Relaxed surfaces of TlIIn7Cu3Te12 (R3)

Miller indices refer to the conventional cell with roughly a = 11.5 Å, c = 21.2 Å. A slab's termination, or an adsorbate's site, needn't be the most stable one. Unless it was free, the lattice is the bulk crystal's, which may come from another functional.

A (01-12) slab (6 Cu, 2 I, 14 In, 24 Te and 2 Tl atoms), relaxed in r2SCAN+rVV10 with the first 22 atoms held:
48
Lattice="9.695 0 0 0 11.4742 0 0 0 29.0643" pbc="T T F"
Te 6.636 2.571 11.591
Te 1.938 8.44 11.59
In 3.848 6.456 12.111
In 8.722 0.871 12.257
Te 2.945 3.886 12.666
Te 7.669 9.776 12.695
Tl 4.59 0 12.854
Cu 0.023 8.291 13.266
I 8.835 5.737 13.417
Cu 1.029 4.033 14.341
Te 4.959 7.672 14.455
Te 0.315 1.605 14.609
Te 5.752 3.132 15.303
In 6.744 5.737 15.374
Te 1.046 9.252 15.39
In 2.854 7.37 16.346
In 7.892 1.6 16.433
Te 6.537 10.623 16.504
Te 1.721 4.864 16.699
In 8.744 9.155 17.343
Te 2.945 0.617 17.419
In 3.885 3.234 17.447
Te 7.81 1.778 7.085
Te 3.825 3.369 7.966
Te 8.604 8.868 8.087
In 9.234 0.063 8.539
In 5.767 1.715 9.032
Te 9.411 4.651 9.118
Te 4.569 10.708 9.532
In 0.403 7.184 9.764
In 2.066 3.382 10.056
Te 5.796 6.36 10.116
In 6.615 9.017 10.227
Te 1.294 0.628 10.566
Cu 7.688 4.879 11.017
Te 7.921 6.446 17.742
Cu 4.814 10.568 18.403
Te 8.657 2.754 18.925
Te 3.711 8.276 18.871
In 0.742 0.641 19.008
In 5.736 6.517 19.664
Cu 6.456 2.117 19.895
Te 4.683 3.911 20.01
Te 9.592 9.692 19.995
Tl 0.647 6.189 20.131
I 5.598 11.378 20.823
Cu 7.23 9.446 20.884
Te 7.39 7.116 21.747

A (01-12) slab (6 Cu, 2 I, 14 In, 24 Te and 2 Tl atoms), relaxed in r2SCAN+rVV10 with the first 17 atoms held:
48
Lattice="9.695 0 0 0 11.4742 0 0 0 28.4985" pbc="T T F"
Te 4.157 6.407 11.683
Cu 0.912 10.624 12.301
Te 4.843 2.702 12.779
Te 9.541 8.308 12.781
In 6.753 0.719 13.3
In 1.932 6.608 13.446
Te 0.879 4.039 13.885
Te 5.85 9.623 13.856
Tl 7.495 5.737 14.043
Cu 2.928 2.554 14.455
I 2.045 0 14.606
Cu 3.934 9.771 15.531
Te 7.864 1.935 15.645
Te 3.22 7.342 15.798
Te 8.657 8.869 16.492
In 9.649 0 16.564
Te 3.951 3.515 16.579
I 4.868 5.488 7.363
Te 1.037 7.559 8.169
Te 5.972 1.548 8.326
Cu 5.88 7.429 8.394
Cu 6.318 3.883 8.987
Te 1.865 3.115 9.237
In 2.696 5.77 9.335
Te 6.911 9.377 9.343
In 8.837 7.465 10.157
In 4.108 1.583 10.267
Te 2.663 10.634 10.457
Te 7.6 5.007 10.808
In 0.022 3.239 11.335
In 4.836 9.156 11.256
Te 8.757 0.629 11.403
In 5.796 1.707 17.558
Te 9.586 4.911 17.657
In 1.159 7.446 17.664
Te 4.667 10.64 17.821
In 2.023 3.39 18.588
Te 5.901 6.355 18.577
In 6.799 8.994 18.628
Te 1.227 0.638 19.024
Cu 7.615 4.62 19.133
Te 6.567 2.628 20.204
In 3.675 6.241 20.174
Te 1.934 8.344 20.241
In 8.427 0.647 20.281
Tl 4.132 10.988 20.949
Te 2.91 3.838 21.199
Te 7.537 9.717 21.221

A (10-11) slab (6 Cu, 2 I, 14 In, 24 Te and 2 Tl atoms), relaxed in r2SCAN+rVV10 with the first 26 atoms held:
48
Lattice="9.695 0 0 -2.9051 9.2495 0 0 0 32.6693" pbc="T T F"
In 5.76 8.926 11.621
Te 5.85 3.878 12.071
In -0.046 7.151 12.299
Te -0.154 2.22 12.435
Cu 3.934 5.284 12.994
Te 4.157 0.18 13.246
Te 4.626 7.648 13.805
In 1.932 1.687 14.182
Te -1.038 5.479 14.297
Te 3.22 3.987 15.065
Tl 7.495 1.615 15.235
In 6.79 7.224 15.548
In 1.102 5.415 16.2
Te 0.879 0.438 16.469
Te 1.938 7.991 16.832
Te 5.85 5.579 17.583
Cu 0.023 9.214 17.988
Te -0.253 3.95 18.167
Te 3.951 2.226 18.551
In 3.848 7.17 18.71
Te 7.864 0.513 19.211
Cu 7.701 5.412 19.322
In 1.954 3.698 19.839
I -0.86 7.748 20.085
In 5.76 1.809 20.621
Te 2.945 6.011 21.071
Te 4.674 5.523 7.807
Te -0.602 3.77 8.244
In 2.274 4.159 8.407
Te 2.712 1.461 9.025
Cu 3.648 7.127 9.415
Te 6.931 0.315 9.499
In 6.848 4.92 9.654
Cu 0.61 2.483 10.053
Te -1.846 7.558 10.201
In 4.81 1.585 10.851
I 2.155 5.758 11.128
Te 6.723 4.333 21.39
In 6.715 9.212 21.359
Cu 1.031 7.333 22.091
Te 1.187 2.313 22.228
Te 4.55 0.502 22.771
In -0.918 3.959 23.294
Te 6.033 7.821 23.657
Tl 4.58 4.497 23.818
In 7.01 0.509 24.023
Te 0.13 6.294 24.168
Te 7.405 2.775 25.452

A (2-1-13) slab (9 Cu, 3 I, 21 In, 36 Te and 3 Tl atoms), relaxed in r2SCAN+rVV10 with the first 26 atoms held:
72
Lattice="9.695 0 0 2.9051 18.6779 0 0 0 27.6441" pbc="T T F"
Te 7.757 7.686 11.53
Te 9.38 15.157 11.657
Te 8.443 3.846 11.959
I 10.555 10.886 12.164
Cu 8.666 12.815 12.354
Te 3.158 18.155 12.449
In 7.741 1.157 12.652
Te 3.943 14.018 12.89
Cu 9.672 8.473 13.017
Te 2.026 6.884 13.068
In 11.498 15.869 13.336
Te 3.059 2.52 13.709
In 0.973 4.346 13.661
Tl 5.105 5.38 13.873
Te 4.736 9.506 13.872
Te 6.75 17.158 13.863
In 2.951 11.646 13.968
Cu 1.994 0.201 14.166
Te 7.974 12.965 14.849
In 5.81 14.758 14.905
Te 6.75 1.727 15.21
Te 8.649 8.413 15.347
In 6.841 10.519 15.497
In 8.752 17.82 15.697
Te 10.662 15.791 15.987
Te 9.38 4.584 16.114
Te 6.18 7.279 7.394
Te 8.606 14.461 7.361
I 7.501 2.888 7.847
Te 9.924 9.975 7.853
Te 11.671 17.425 8.05
Te 0.927 5.865 8.393
Cu 6.26 5.086 8.472
In 8.398 12.134 8.645
In 8.513 7.743 8.863
Te 1.989 1.526 9.036
Te 3.161 13.218 9.011
Cu 7.333 0.477 9.067
Cu 2.169 10.982 9.119
In 10.713 15.035 9.14
Te 3.934 9.033 9.258
In 9.785 3.417 9.542
Tl 4.57 16.862 9.696
In 2.788 6.668 10.381
Te 4.927 4.86 10.596
Te 6.682 12.318 10.797
Te 5.704 0.278 10.93
In 3.785 2.32 10.992
In 5.89 9.715 11.232
Te 11.32 11.924 16.445
I 0.918 0.34 16.585
Cu 8.686 2.19 16.836
Te 3.16 7.472 16.763
In 10.679 9.185 17.11
Te 3.837 3.076 17.462
In 4.154 12.386 17.531
Te 4.845 15.043 17.549
Cu 2.73 16.718 17.584
In 1.936 5.117 17.747
Tl 8.331 14.305 18.051
Cu 5.038 8.271 18.198
Te 6.053 10.57 18.272
Te 7.745 17.63 18.364
In 6.019 4.015 18.734
In 10.281 18.412 19.086
Te 8.145 2.388 19.384
In 1.89 0.678 19.579
Te 9.645 9.68 19.634
Te 6.195 6.606 19.707
In 8.941 7.048 19.759
Te 12.276 16.942 20.125
Te 1.082 5.17 20.389

A (02-21) slab (9 Cu, 3 I, 21 In, 36 Te and 3 Tl atoms), relaxed in r2SCAN+rVV10 with the first 29 atoms held:
72
Lattice="11.4742 0 0 -5.7371 14.5396 0 0 0 28.5271" pbc="T T F"
In 1.6 6.386 11.521
Te -3.166 11.196 11.535
Tl 5.737 13.6 11.609
Cu -0.85 10.034 11.651
Te 9.252 3.397 12.038
In -2.319 6.102 12.734
Te 6.407 6.913 12.736
Te 4.039 10.852 13.008
In 6.608 9.721 13.153
Te 1.935 14.079 13.181
Te 4.864 3.465 13.509
In 7.37 2.307 13.77
Te 2.702 6.865 14.028
I 0 10.201 14.215
Te -2.605 13.815 14.311
Cu 2.554 9.361 14.525
Te 0.617 2.763 14.744
In 0 12.991 14.868
In 3.234 1.963 15.238
In 0.719 5.47 15.432
Te -1.851 6.53 15.463
Te 4.886 13.734 15.743
Te 7.342 9.778 15.835
Cu -1.704 9.026 15.959
Te 8.308 2.795 16.373
Tl 5.737 5.198 16.446
In -4.137 12.524 16.358
Cu 10.624 1.632 16.489
Te 3.515 9.535 16.876
Te 0.857 1.193 7.128
Te -2.34 11.945 7.163
Te 7.49 8.013 8.117
Te -1.709 4.977 8.262
In -2.888 14.321 8.316
In 0.372 3.306 8.765
Te 4.921 12.047 8.798
In -4.107 10.659 8.895
I 5.847 4.098 9.387
Te 8.821 0.751 9.467
Te 3.17 7.651 9.482
Cu 8.56 3.298 9.617
Te 0.661 11.148 9.888
In 5.834 6.917 9.962
In 3.312 10.376 10.344
In 0.907 13.881 10.455
Te 4.064 0.448 10.696
Te -0.877 7.557 10.848
Cu 4.188 2.965 11.049
Te 1.727 3.621 11.115
In 3.364 12.218 17.47
Te 0.632 12.992 17.596
In 6.602 1.25 17.928
Te 4.028 2.367 17.902
Te 2.107 5.597 17.896
Te -0.814 9.583 18.304
In 1.695 8.251 18.553
Cu 2.223 0.759 18.672
Te -2.986 12.893 18.925
I 0.052 2.016 19.019
In -2.679 7.893 19.403
Te -2.008 5.27 19.47
In 6.318 11.386 19.743
Cu 9.655 0.574 19.88
Te 3.913 12.636 20.26
In 7.162 4.156 20.468
Te 7.404 1.371 20.627
Te 6.518 8.805 20.67
In 1.531 5.202 20.944
Cu 4.439 7.37 20.884
Tl 0.801 11.27 20.876
Te 2.177 8.405 21.295
Te 4.795 4.979 21.406
